Relaxed point defects in MoNi9Zn2 (P4/mmm)

Each is one defect in a periodic cell, named by the atoms that it adds and removes. Nearby atoms may have rearranged, and its site needn't be the most stable one. Unless it was free, the lattice is the bulk crystal's, which may come from another functional.

One Mo vacancy (Mo15Ni144Zn32), relaxed in r2SCAN:
191
Lattice="7.1141 7.1141 0 14.2282 0 0 14.2282 14.2282 -21.2003" pbc="T T T"
Ni 15.974 14.228 -19.465
Ni 26.711 14.228 -19.465
Ni 28.456 15.974 -19.465
Ni 21.342 19.597 -19.465
Ni 19.564 14.228 -19.435
Ni 23.12 14.228 -19.435
Ni 17.78 16.008 -19.436
Ni 21.342 16.006 -19.435
Ni 24.904 16.008 -19.436
Ni 19.563 17.79 -19.436
Ni 23.122 17.79 -19.436
Ni 26.677 17.78 -19.436
Ni 30.236 17.78 -19.436
Ni 24.894 19.563 -19.436
Ni 28.456 19.564 -19.435
Ni 32.018 19.563 -19.436
Ni 19.562 12.448 -17.662
Ni 23.123 12.448 -17.662
Ni 12.461 12.461 -17.668
Ni 15.996 12.461 -17.668
Zn 14.228 14.228 -17.655
Zn 17.768 14.228 -17.663
Zn 24.917 14.228 -17.663
Ni 15.996 15.996 -17.668
Ni 19.562 16.009 -17.662
Ni 23.123 16.009 -17.662
Ni 26.689 15.996 -17.668
Zn 21.342 17.803 -17.663
Zn 28.456 17.768 -17.663
Zn 21.342 14.228 -17.645
Zn 17.785 17.785 -17.645
Zn 24.899 17.785 -17.645
Ni 21.342 12.444 -15.916
Ni 14.228 12.452 -15.907
Ni 17.783 12.452 -15.914
Ni 24.902 12.452 -15.914
Ni 16.004 14.228 -15.907
Ni 19.558 14.228 -15.916
Ni 23.126 14.228 -15.916
Ni 26.68 14.228 -15.907
Ni 17.783 16.004 -15.914
Ni 21.342 16.012 -15.916
Ni 24.902 16.004 -15.914
Ni 28.456 16.004 -15.907
Ni 19.566 17.788 -15.914
Ni 23.118 17.788 -15.914
Ni 26.68 17.783 -15.914
Ni 30.232 17.783 -15.914
Zn 10.671 10.671 -14.176
Zn 14.228 10.67 -14.173
Zn 17.785 10.671 -14.176
Zn 21.342 10.672 -14.173
Ni 12.449 12.449 -14.153
Ni 16.008 12.449 -14.153
Ni 19.564 12.45 -14.156
Ni 23.121 12.45 -14.156
Zn 14.228 14.228 -14.168
Zn 17.786 14.228 -14.173
Zn 21.342 14.228 -14.182
Zn 24.899 14.228 -14.173
Ni 16.008 16.008 -14.153
Ni 19.564 16.007 -14.156
Ni 23.121 16.007 -14.156
Ni 26.677 16.008 -14.153
Ni 10.672 8.893 -12.371
Ni 14.228 8.892 -12.372
Ni 17.785 8.893 -12.371
Ni 21.342 8.893 -12.371
Ni 12.449 10.671 -12.371
Ni 16.007 10.671 -12.371
Ni 19.563 10.672 -12.371
Ni 23.121 10.672 -12.371
Ni 14.228 12.449 -12.371
Ni 17.786 12.449 -12.371
Ni 24.899 12.449 -12.371
Ni 21.342 12.451 -12.372
Ni 16.007 14.228 -12.371
Ni 19.565 14.228 -12.372
Ni 23.12 14.228 -12.372
Ni 26.677 14.228 -12.371
Mo 7.114 7.114 -10.6
Mo 10.673 7.114 -10.6
Mo 14.228 7.114 -10.6
Mo 17.784 7.114 -10.6
Ni 8.892 8.892 -10.6
Ni 12.45 8.893 -10.6
Ni 16.007 8.893 -10.6
Ni 19.564 8.892 -10.6
Mo 10.671 10.671 -10.6
Mo 14.228 10.67 -10.6
Mo 17.785 10.671 -10.6
Mo 21.342 10.673 -10.6
Ni 12.45 12.45 -10.6
Ni 16.007 12.45 -10.6
Ni 19.564 12.45 -10.6
Ni 23.121 12.45 -10.6
Ni 8.893 7.114 -8.83
Ni 12.451 7.114 -8.828
Ni 16.006 7.114 -8.828
Ni 19.563 7.114 -8.83
Ni 10.672 8.893 -8.829
Ni 14.228 8.892 -8.828
Ni 17.785 8.893 -8.829
Ni 21.342 8.893 -8.83
Ni 12.449 10.671 -8.829
Ni 16.007 10.671 -8.829
Ni 19.563 10.672 -8.829
Ni 23.121 10.672 -8.829
Ni 14.228 12.449 -8.83
Ni 17.786 12.449 -8.829
Ni 24.899 12.449 -8.829
Ni 21.342 12.451 -8.828
Ni 5.335 5.335 -7.047
Ni 8.894 5.335 -7.047
Ni 12.45 5.336 -7.044
Ni 16.007 5.336 -7.044
Zn 7.114 7.114 -7.033
Zn 10.672 7.114 -7.027
Zn 14.228 7.114 -7.019
Zn 17.785 7.114 -7.027
Ni 8.894 8.894 -7.047
Ni 12.45 8.893 -7.044
Ni 16.007 8.893 -7.044
Ni 19.563 8.894 -7.047
Zn 10.671 10.671 -7.024
Zn 14.228 10.67 -7.027
Zn 17.785 10.671 -7.024
Zn 21.342 10.672 -7.027
Ni 5.338 3.559 -5.287
Ni 8.89 3.559 -5.287
Ni 12.452 3.555 -5.287
Ni 16.004 3.555 -5.287
Ni 7.114 5.338 -5.293
Ni 10.669 5.338 -5.287
Ni 14.228 5.33 -5.284
Ni 17.788 5.338 -5.287
Ni 8.89 7.114 -5.293
Ni 12.444 7.114 -5.284
Ni 16.012 7.114 -5.284
Ni 19.566 7.114 -5.293
Ni 10.669 8.89 -5.287
Ni 14.228 8.898 -5.284
Ni 17.788 8.89 -5.287
Ni 21.342 8.89 -5.293
Zn 3.557 3.557 -3.555
Zn 10.671 3.557 -3.555
Zn 14.228 7.114 -3.555
Zn 14.228 3.539 -3.537
Zn 7.114 3.575 -3.537
Ni 5.347 5.347 -3.532
Ni 8.881 5.347 -3.532
Ni 12.448 5.334 -3.539
Ni 16.009 5.334 -3.539
Zn 7.114 7.114 -3.546
Zn 10.653 7.114 -3.537
Zn 17.803 7.114 -3.537
Ni 8.881 8.881 -3.532
Ni 12.448 8.895 -3.539
Ni 16.009 8.895 -3.539
Ni 19.575 8.881 -3.532
Ni 3.552 1.779 -1.765
Ni 7.114 1.778 -1.765
Ni 10.676 1.779 -1.765
Ni 5.335 3.562 -1.765
Ni 8.894 3.562 -1.765
Ni 12.449 3.552 -1.765
Ni 16.008 3.552 -1.765
Ni 10.666 5.335 -1.765
Ni 14.228 5.336 -1.765
Ni 17.79 5.335 -1.765
Ni 12.45 7.114 -1.765
Ni 16.006 7.114 -1.765
Ni 14.228 1.745 -1.735
Ni 7.114 5.369 -1.735
Ni 8.859 7.114 -1.735
Ni 19.597 7.114 -1.735
Mo 3.523 0 0
Mo 7.114 0 0
Mo 10.705 0 0
Ni 1.758 1.758 0
Ni 5.336 1.778 0
Ni 8.892 1.778 0
Ni 12.47 1.758 0
Mo 14.228 3.523 0
Mo 3.557 3.557 0
Mo 7.114 3.591 0
Mo 10.671 3.557 0
Ni 12.451 5.336 0
Ni 16.006 5.336 0
Ni 5.356 5.356 0
Ni 8.872 5.356 0

One Ni vacancy (Mo16Ni143Zn32, net moment 0.5 μB), relaxed in r2SCAN:
191
Lattice="7.1141 7.1141 0 14.2282 0 0 14.2282 14.2282 -21.2003" pbc="T T T"
Mo 14.23 14.23 -21.194
Mo 17.783 14.23 -21.194
Mo 21.341 14.227 -21.193
Mo 24.901 14.227 -21.193
Ni 16.007 16.007 -21.185
Ni 23.121 16.007 -21.19
Mo 17.783 17.783 -21.194
Mo 21.341 17.787 -21.193
Mo 24.901 17.787 -21.193
Mo 28.458 17.783 -21.194
Ni 19.564 19.564 -21.194
Ni 26.678 19.564 -21.194
Ni 16.007 14.224 -19.444
Ni 19.557 14.229 -19.424
Ni 23.121 14.224 -19.424
Ni 26.685 14.229 -19.424
Ni 17.789 16.007 -19.444
Ni 21.338 16.007 -19.424
Ni 24.903 16.007 -19.424
Ni 28.452 16.007 -19.444
Ni 19.557 17.784 -19.424
Ni 23.121 17.789 -19.424
Ni 26.685 17.784 -19.424
Ni 30.235 17.789 -19.444
Ni 21.344 19.571 -19.424
Ni 24.898 19.571 -19.424
Ni 28.458 19.557 -19.424
Ni 32.012 19.557 -19.424
Ni 12.45 12.45 -17.652
Ni 19.564 12.45 -17.652
Ni 23.121 16.007 -17.651
Ni 23.121 12.428 -17.649
Ni 16.007 12.471 -17.649
Zn 21.34 14.226 -17.635
Zn 24.901 14.226 -17.635
Zn 14.272 14.272 -17.635
Zn 17.742 14.272 -17.635
Ni 19.542 16.007 -17.649
Ni 26.699 16.007 -17.649
Zn 17.742 17.742 -17.635
Zn 28.5 17.742 -17.635
Zn 21.34 17.787 -17.635
Zn 24.901 17.787 -17.635
Ni 21.341 12.441 -15.912
Ni 24.901 12.441 -15.912
Ni 14.227 12.458 -15.912
Ni 17.786 12.458 -15.912
Ni 16.007 14.244 -15.884
Ni 19.555 14.227 -15.912
Ni 23.121 14.226 -15.907
Ni 26.686 14.227 -15.912
Ni 17.77 16.007 -15.884
Ni 21.34 16.007 -15.907
Ni 24.901 16.007 -15.907
Ni 28.472 16.007 -15.884
Ni 19.555 17.786 -15.912
Ni 23.121 17.787 -15.907
Ni 26.686 17.786 -15.912
Ni 30.235 17.77 -15.884
Zn 10.674 10.674 -14.163
Zn 14.225 10.675 -14.179
Zn 17.789 10.675 -14.179
Zn 21.339 10.674 -14.163
Ni 12.45 12.45 -14.157
Ni 19.564 12.45 -14.157
Ni 23.121 12.448 -14.157
Ni 16.007 12.451 -14.157
Zn 14.225 14.225 -14.163
Zn 17.788 14.225 -14.163
Zn 21.339 14.225 -14.179
Zn 24.903 14.225 -14.179
Ni 19.562 16.007 -14.157
Ni 23.121 16.007 -14.157
Ni 26.679 16.007 -14.157
Ni 16.007 16.007 -14.145
Ni 10.671 8.893 -12.368
Ni 14.225 8.893 -12.381
Ni 17.789 8.893 -12.381
Ni 21.342 8.893 -12.368
Ni 12.45 10.673 -12.372
Ni 16.007 10.675 -12.381
Ni 19.563 10.673 -12.372
Ni 23.121 10.671 -12.368
Ni 14.227 12.449 -12.372
Ni 17.787 12.449 -12.372
Ni 21.341 12.45 -12.372
Ni 24.901 12.45 -12.372
Ni 16.007 14.228 -12.368
Ni 19.564 14.227 -12.372
Ni 23.121 14.225 -12.381
Ni 26.677 14.227 -12.372
Ni 8.893 8.893 -10.601
Ni 12.451 8.893 -10.601
Ni 16.007 8.893 -10.614
Ni 19.562 8.893 -10.601
Mo 10.672 10.672 -10.601
Mo 14.229 10.671 -10.603
Mo 17.785 10.671 -10.603
Mo 21.342 10.672 -10.601
Ni 12.45 12.45 -10.602
Ni 16.007 12.448 -10.601
Ni 19.564 12.45 -10.602
Ni 23.121 12.451 -10.601
Mo 14.228 14.228 -10.601
Mo 17.786 14.228 -10.601
Mo 21.343 14.229 -10.603
Mo 24.899 14.229 -10.603
Ni 8.893 7.114 -8.832
Ni 12.451 7.114 -8.832
Ni 16.007 7.116 -8.834
Ni 19.563 7.114 -8.832
Ni 10.672 8.893 -8.832
Ni 14.23 8.893 -8.834
Ni 17.783 8.893 -8.834
Ni 21.342 8.893 -8.832
Ni 12.451 10.671 -8.832
Ni 16.007 10.669 -8.834
Ni 19.563 10.671 -8.832
Ni 23.121 10.672 -8.832
Ni 14.228 12.449 -8.832
Ni 17.785 12.449 -8.832
Ni 21.342 12.451 -8.832
Ni 24.899 12.451 -8.832
Ni 5.336 5.336 -7.051
Ni 8.893 5.335 -7.051
Ni 12.45 5.336 -7.051
Ni 16.007 5.336 -7.051
Ni 8.893 8.893 -7.051
Ni 12.45 8.893 -7.051
Ni 16.007 8.893 -7.051
Ni 19.563 8.893 -7.051
Zn 7.114 7.114 -7.034
Zn 10.671 7.114 -7.034
Zn 14.229 7.115 -7.034
Zn 17.785 7.115 -7.034
Zn 10.671 10.671 -7.034
Zn 14.229 10.671 -7.034
Zn 17.785 10.671 -7.034
Zn 21.342 10.671 -7.034
Ni 5.336 3.557 -5.299
Ni 8.893 3.557 -5.298
Ni 12.45 3.557 -5.299
Ni 16.007 3.558 -5.299
Ni 7.114 5.335 -5.299
Ni 10.671 5.335 -5.299
Ni 14.228 5.336 -5.299
Ni 17.785 5.336 -5.299
Ni 8.893 7.114 -5.299
Ni 12.45 7.114 -5.299
Ni 16.007 7.114 -5.298
Ni 19.564 7.114 -5.299
Ni 10.672 8.893 -5.299
Ni 14.228 8.893 -5.298
Ni 17.785 8.893 -5.298
Ni 21.342 8.893 -5.299
Zn 3.557 3.557 -3.564
Zn 7.114 3.557 -3.563
Zn 10.671 3.557 -3.563
Zn 14.228 3.557 -3.564
Zn 7.114 7.114 -3.564
Zn 10.671 7.114 -3.564
Zn 14.228 7.114 -3.563
Zn 17.785 7.114 -3.563
Ni 5.336 5.336 -3.548
Ni 8.893 5.335 -3.547
Ni 12.45 5.336 -3.548
Ni 16.007 5.336 -3.547
Ni 8.893 8.893 -3.549
Ni 12.45 8.893 -3.547
Ni 16.007 8.893 -3.547
Ni 19.563 8.893 -3.547
Ni 3.557 1.779 -1.767
Ni 7.116 1.779 -1.765
Ni 10.669 1.779 -1.765
Ni 14.229 1.779 -1.767
Ni 5.336 3.558 -1.766
Ni 8.893 3.555 -1.765
Ni 12.449 3.558 -1.766
Ni 16.007 3.557 -1.767
Ni 7.113 5.335 -1.766
Ni 10.672 5.335 -1.766
Ni 14.227 5.336 -1.766
Ni 17.786 5.336 -1.766
Ni 8.893 7.115 -1.767
Ni 12.45 7.113 -1.766
Ni 16.007 7.116 -1.765
Ni 19.563 7.113 -1.766
Ni 5.342 1.779 -0.004
Ni 12.443 1.779 -0.004
Ni 8.893 5.329 -0.004
Ni 16.007 5.342 -0.004

One Zn vacancy (Mo16Ni144Zn31, net moment 1.3 μB), relaxed in r2SCAN:
191
Lattice="7.1141 7.1141 0 14.2282 0 0 14.2282 14.2282 -21.2003" pbc="T T T"
Mo 14.228 14.228 -21.173
Mo 17.772 14.228 -21.179
Mo 21.342 14.228 -21.197
Mo 24.913 14.228 -21.179
Ni 16.006 16.006 -21.189
Ni 19.563 16.008 -21.191
Ni 23.122 16.008 -21.191
Ni 26.679 16.006 -21.189
Mo 17.785 17.785 -21.191
Mo 21.342 17.798 -21.179
Mo 24.899 17.785 -21.191
Mo 28.456 17.772 -21.179
Ni 19.565 19.565 -21.189
Ni 23.12 19.565 -21.189
Ni 26.677 19.563 -21.191
Ni 30.236 19.563 -21.191
Ni 15.978 14.228 -19.391
Ni 19.564 14.228 -19.425
Ni 23.121 14.228 -19.425
Ni 26.707 14.228 -19.391
Ni 17.783 16.005 -19.42
Ni 21.342 16.007 -19.425
Ni 24.902 16.005 -19.42
Ni 28.456 15.978 -19.391
Ni 19.565 17.788 -19.42
Ni 23.119 17.788 -19.42
Ni 26.679 17.783 -19.42
Ni 30.233 17.783 -19.42
Ni 21.342 19.593 -19.391
Ni 24.897 19.565 -19.42
Ni 28.456 19.564 -19.425
Ni 32.016 19.565 -19.42
Ni 12.476 12.476 -17.653
Ni 15.98 12.476 -17.653
Ni 15.98 15.98 -17.653
Ni 26.704 15.98 -17.653
Ni 19.565 12.451 -17.649
Ni 23.12 12.451 -17.649
Zn 17.781 14.228 -17.635
Zn 21.342 14.228 -17.631
Zn 24.903 14.228 -17.635
Ni 19.565 16.006 -17.649
Ni 23.12 16.006 -17.649
Zn 17.785 17.785 -17.634
Zn 21.342 17.789 -17.635
Zn 24.899 17.785 -17.634
Zn 28.456 17.781 -17.635
Ni 14.228 12.497 -15.958
Ni 15.96 14.228 -15.958
Ni 26.725 14.228 -15.958
Ni 28.456 15.96 -15.958
Ni 12.453 10.679 -15.912
Ni 16.003 10.679 -15.912
Ni 21.342 12.448 -15.902
Ni 17.777 12.453 -15.912
Ni 24.907 12.453 -15.912
Ni 19.562 14.228 -15.902
Ni 23.123 14.228 -15.902
Ni 17.777 16.003 -15.912
Ni 21.342 16.008 -15.902
Ni 24.907 16.003 -15.912
Ni 26.681 17.777 -15.912
Ni 30.231 17.777 -15.912
Zn 10.671 10.671 -14.179
Zn 14.228 10.687 -14.186
Zn 17.785 10.671 -14.179
Zn 21.342 10.655 -14.186
Ni 19.561 12.447 -14.158
Ni 23.123 12.447 -14.158
Ni 12.458 12.458 -14.166
Ni 15.998 12.458 -14.166
Zn 14.228 14.228 -14.179
Zn 17.77 14.228 -14.186
Zn 21.342 14.228 -14.171
Zn 24.915 14.228 -14.186
Ni 15.998 15.998 -14.166
Ni 19.561 16.009 -14.158
Ni 23.123 16.009 -14.158
Ni 26.686 15.998 -14.166
Ni 10.669 8.891 -12.379
Ni 14.228 8.897 -12.38
Ni 17.787 8.891 -12.379
Ni 21.342 8.891 -12.374
Ni 12.451 10.673 -12.379
Ni 16.005 10.673 -12.379
Ni 19.565 10.669 -12.379
Ni 23.12 10.669 -12.379
Ni 21.342 12.446 -12.38
Ni 14.228 12.451 -12.374
Ni 17.783 12.451 -12.379
Ni 24.902 12.451 -12.379
Ni 16.005 14.228 -12.374
Ni 19.56 14.228 -12.38
Ni 23.125 14.228 -12.38
Ni 26.679 14.228 -12.374
Ni 8.893 8.893 -10.604
Ni 12.45 8.893 -10.608
Ni 16.007 8.893 -10.608
Ni 19.563 8.893 -10.604
Mo 10.671 10.671 -10.609
Mo 14.228 10.671 -10.606
Mo 17.785 10.671 -10.609
Mo 21.342 10.671 -10.606
Ni 12.449 12.449 -10.604
Ni 16.007 12.449 -10.604
Ni 19.564 12.45 -10.608
Ni 23.121 12.45 -10.608
Mo 14.228 14.228 -10.602
Mo 17.785 14.228 -10.606
Mo 21.342 14.228 -10.612
Mo 24.899 14.228 -10.606
Ni 8.893 7.114 -8.833
Ni 12.451 7.114 -8.836
Ni 16.006 7.114 -8.836
Ni 19.563 7.114 -8.833
Ni 10.672 8.893 -8.835
Ni 14.228 8.892 -8.836
Ni 17.784 8.893 -8.835
Ni 21.342 8.893 -8.833
Ni 12.449 10.67 -8.835
Ni 16.007 10.67 -8.835
Ni 19.563 10.672 -8.835
Ni 23.121 10.672 -8.835
Ni 14.228 12.449 -8.833
Ni 17.786 12.449 -8.835
Ni 24.899 12.449 -8.835
Ni 21.342 12.451 -8.836
Ni 5.335 5.335 -7.051
Ni 8.893 5.335 -7.051
Ni 12.45 5.336 -7.051
Ni 16.006 5.336 -7.051
Ni 8.893 8.893 -7.051
Ni 12.45 8.892 -7.051
Ni 16.006 8.892 -7.051
Ni 19.563 8.893 -7.051
Zn 7.114 7.114 -7.034
Zn 10.672 7.114 -7.034
Zn 14.228 7.114 -7.034
Zn 17.784 7.114 -7.034
Zn 10.671 10.671 -7.034
Zn 14.228 10.67 -7.034
Zn 17.785 10.671 -7.034
Zn 21.342 10.672 -7.034
Ni 5.335 3.557 -5.296
Ni 8.893 3.557 -5.296
Ni 12.449 3.557 -5.296
Ni 16.007 3.557 -5.296
Ni 7.114 5.335 -5.298
Ni 10.672 5.335 -5.296
Ni 14.228 5.336 -5.297
Ni 17.785 5.335 -5.296
Ni 8.893 7.114 -5.298
Ni 12.45 7.114 -5.297
Ni 16.006 7.114 -5.297
Ni 19.564 7.114 -5.298
Ni 10.672 8.893 -5.296
Ni 14.228 8.892 -5.297
Ni 17.785 8.893 -5.296
Ni 21.342 8.893 -5.298
Zn 3.557 3.557 -3.558
Zn 7.114 3.557 -3.56
Zn 10.671 3.557 -3.558
Zn 14.228 3.557 -3.56
Zn 7.114 7.114 -3.561
Zn 10.671 7.114 -3.56
Zn 14.228 7.114 -3.555
Zn 17.785 7.114 -3.56
Ni 5.336 5.336 -3.543
Ni 8.892 5.336 -3.543
Ni 12.45 5.336 -3.541
Ni 16.006 5.336 -3.541
Ni 8.892 8.892 -3.543
Ni 12.45 8.892 -3.541
Ni 16.006 8.892 -3.541
Ni 19.564 8.892 -3.543
Ni 3.556 1.777 -1.758
Ni 7.114 1.783 -1.756
Ni 10.672 1.777 -1.758
Ni 14.228 1.778 -1.76
Ni 5.337 3.558 -1.758
Ni 8.891 3.558 -1.758
Ni 12.451 3.556 -1.758
Ni 16.005 3.556 -1.758
Ni 7.114 5.336 -1.76
Ni 10.67 5.337 -1.758
Ni 14.228 5.331 -1.756
Ni 17.786 5.337 -1.758
Ni 8.892 7.114 -1.76
Ni 12.445 7.114 -1.756
Ni 16.011 7.114 -1.756
Ni 19.564 7.114 -1.76
